Relaxed structures from a DFT study of one Zn atom on free-standing monolayer 1T-HfS2 with two S vacancies, one in each face and as close as they can be

They can include metastable forms and reference structures, such as a clean host or a free molecule. Learned potentials proposed many of the starting structures, and made any amorphous part.

A slab (Hf16S30Zn), relaxed in r2SCAN+rVV10:
47
Lattice="14.5334 0 0 -7.2667 12.5863 0 0 0 17" pbc="T T F"
S 0.884 2.557 6.934
S 11.741 2.631 6.88
S 4.633 2.677 6.864
S -0.924 5.763 6.9
S 2.756 5.766 6.892
S 9.963 5.754 6.903
S -2.74 8.908 6.9
S 0.911 8.919 6.915
S 8.148 8.856 6.88
S -4.612 12.077 6.934
S -0.897 12.094 6.892
S 8.187 2.624 6.992
S 6.364 5.782 6.992
S 4.55 8.984 7.026
S 2.787 12.038 7.026
Hf 2.89 1.671 8.175
Hf -1.04 1.824 8.305
Hf 0.917 4.753 8.323
Hf -0.918 7.863 8.325
Hf -6.209 10.777 8.305
Hf -2.695 11.007 8.323
Hf 6.401 1.571 8.439
Hf 9.956 1.578 8.435
Hf -2.763 4.791 8.364
Hf 4.559 4.761 8.439
Hf -4.501 7.801 8.364
Hf 2.678 7.813 8.359
Hf 6.343 7.836 8.434
Hf 0.836 11.003 8.359
Hf 8.183 4.727 8.469
Hf 4.318 10.886 8.612
S 4.473 0.547 9.768
S 11.959 0.53 9.761
S 2.708 3.603 9.768
S -0.873 3.671 9.84
S -2.699 6.835 9.833
S 0.886 6.799 9.794
S -4.526 9.998 9.84
S -0.938 9.957 9.794
S 6.436 10.096 9.761
S 8.179 0.512 9.872
S 6.357 3.673 9.885
S 10.025 3.679 9.857
S 4.531 6.831 9.872
S 8.196 6.846 9.857
S 2.625 9.909 9.96
Zn 0.804 0.467 10.136

A slab (Hf16S30Zn), relaxed in r2SCAN+rVV10:
47
Lattice="14.5334 0 0 -7.2667 12.5863 0 0 0 17" pbc="T T F"
S 11.716 2.631 6.926
S 9.947 5.745 6.945
S 8.135 8.834 6.926
S 0.897 2.565 7.005
S 4.589 2.652 6.98
S -0.915 5.768 6.954
S 2.759 5.761 6.971
S -2.731 8.914 6.954
S 0.921 8.925 6.976
S -4.599 12.085 7.006
S -0.9 12.099 6.97
S 8.159 2.617 7.061
S 6.344 5.761 7.061
S 4.556 8.989 7.087
S 2.794 12.041 7.087
Hf 2.858 1.653 8.314
Hf -1.037 1.867 8.341
Hf -6.171 10.758 8.341
Hf 0.91 4.762 8.404
Hf 11.763 4.795 8.403
Hf 2.683 7.817 8.422
Hf 10.032 7.793 8.403
Hf -0.92 7.862 8.378
Hf -2.69 10.997 8.404
Hf 0.842 11.005 8.422
Hf 6.388 1.563 8.53
Hf 9.94 1.591 8.482
Hf 8.179 4.725 8.531
Hf 4.545 4.754 8.53
Hf 6.346 7.816 8.482
Hf 4.324 10.89 8.672
S 4.47 0.529 9.861
S 8.185 0.508 9.942
S 11.947 0.541 9.856
S 2.691 3.611 9.861
S -0.895 3.695 9.895
S 10.022 3.681 9.909
S -2.702 6.833 9.881
S 0.883 6.811 9.859
S 4.531 6.838 9.942
S 8.197 6.842 9.909
S -0.929 9.949 9.858
S -4.517 9.967 9.895
S 6.44 10.08 9.856
S 6.356 3.672 9.964
S 2.633 9.914 10.023
Zn 7.193 12.546 10.074
